Relaxed structures: GaAs0.0625Sb0.9375/In0.1875Al0.8125As0.9375Sb0.0625 on AlAs0.375Sb0.625(001)

Each layer is strained to the substrate's lattice, and an alloy is one quasirandom cell.

Bulk In0.1875Al0.8125As0.9375Sb0.0625, strained in its (001) plane (13 Al, 15 As, 3 In and 1 Sb atoms), relaxed in r2SCAN+rVV10:
32
Lattice="8.4527 0 0 0 8.4527 0 0 0 11.1079" pbc="T T T"
In 0.058 0.033 0.616
Al 4.166 0.033 0.609
Al 4.245 4.197 0.69
Al 8.429 4.194 0.685
As 2.11 4.13 1.998
As 2.213 0.099 2.09
As 6.339 4.213 2.098
Sb 6.253 0.001 2.19
Al 2.132 2.14 3.49
In 2.13 6.316 3.498
Al 6.334 2.226 3.572
Al 6.332 6.217 3.586
As 0.008 2.131 4.868
As 4.226 2.143 4.889
As 4.307 6.316 5.002
As 8.379 6.322 4.98
Al 4.257 0.034 6.258
Al 8.421 0.031 6.253
Al 4.239 4.198 6.275
Al 8.436 4.196 6.273
As 2.111 0.096 7.55
As 2.121 4.127 7.524
As 6.325 4.214 7.636
As 6.34 0.011 7.661
Al 2.124 2.143 8.967
Al 6.324 2.128 8.996
In 2.127 6.311 8.973
Al 6.32 6.322 9.007
As 0.002 2.23 10.277
As 4.219 2.133 10.357
As 8.365 6.226 10.388
As 4.304 6.325 10.468

A superlattice of the two layers (19 Al, 24 As, 24 Ga, 5 In and 24 Sb atoms), relaxed in r2SCAN:
96
Lattice="8.4527 0 0 0 8.4527 0 0 0 35.2072" pbc="T T T"
Ga 0.075 0.019 0.825
Ga 4.16 0.019 0.839
Ga 0.029 4.21 0.797
Ga 4.207 4.209 0.838
As 2.114 0 2.275
Sb 6.347 0.024 2.323
Sb 6.354 4.204 2.333
Sb 2.107 4.229 2.365
Ga 2.112 1.998 3.771
Ga 6.347 6.344 3.843
Ga 2.113 6.458 3.774
Ga 6.347 2.111 3.889
Sb 0.031 2.089 5.384
Sb 4.202 2.09 5.379
Sb 0.019 6.365 5.37
Sb 4.213 6.364 5.364
Ga 0.023 4.23 6.911
Ga 4.206 4.23 6.91
Ga 0.002 8.45 6.945
Ga 4.227 8.45 6.945
Sb 6.343 0.001 8.478
Sb 2.114 4.229 8.489
Sb 6.341 4.227 8.475
Sb 2.112 8.451 8.486
Ga 2.109 2.111 10.034
Ga 6.343 2.094 10.042
Ga 2.108 6.343 10.031
Ga 6.344 6.36 10.039
Sb 0.008 2.09 11.603
Sb 4.217 2.079 11.585
Sb 0.01 6.363 11.596
Sb 4.215 6.376 11.577
Ga 4.238 4.232 13.054
Ga 8.436 4.231 13.107
Ga 0.091 8.448 13.213
Ga 4.135 8.449 13.208
Sb 2.135 4.227 14.584
Sb 6.311 4.24 14.643
As 2.115 8.45 14.672
Sb 6.335 8.439 14.684
Ga 2.132 2.059 16.082
Ga 2.131 6.39 16.089
Ga 6.312 2.125 16.185
Ga 6.312 6.328 16.24
Sb 0.021 2.208 17.635
Sb 4.196 2.12 17.723
Sb 0.044 6.246 17.676
Sb 4.169 6.335 17.764
In 0.08 0.019 19.282
Al 4.121 0.019 19.303
Al 0.012 4.207 19.357
Al 4.208 4.209 19.359
As 2.11 4.125 20.71
As 6.338 4.231 20.737
As 2.197 0.106 20.807
Sb 6.253 8.437 20.833
Al 2.127 2.139 22.196
Al 6.332 2.225 22.21
In 2.126 6.318 22.198
Al 6.331 6.218 22.257
As 8.443 2.132 23.539
As 4.239 2.145 23.557
As 4.313 6.313 23.678
As 8.369 6.32 23.659
Al 4.263 0.034 24.926
Al 8.415 0.032 24.923
Al 4.245 4.196 24.946
Al 8.429 4.194 24.945
As 2.112 0.095 26.211
As 2.12 4.125 26.187
As 6.339 0.009 26.329
As 6.325 4.214 26.306
Al 2.125 2.142 27.63
In 2.127 6.309 27.639
Al 6.326 2.127 27.655
Al 6.323 6.32 27.669
As -0.001 2.228 28.933
As 4.226 2.134 29.01
As 8.362 6.227 29.053
As 4.312 6.322 29.129
In 0.047 0.037 30.387
Al 4.173 0.036 30.366
Al 8.422 4.189 30.45
Al 4.257 4.192 30.455
As 2.114 4.124 31.732
As 2.22 0.102 31.83
As 6.34 4.202 31.891
Sb 6.245 0.011 31.969
Al 2.139 2.143 33.221
In 2.138 6.311 33.215
Al 6.334 2.216 33.381
Al 6.332 6.226 33.355
As 0.055 2.123 34.622
As 4.187 2.142 34.66
As 4.288 6.315 34.74
As 8.407 6.332 34.699
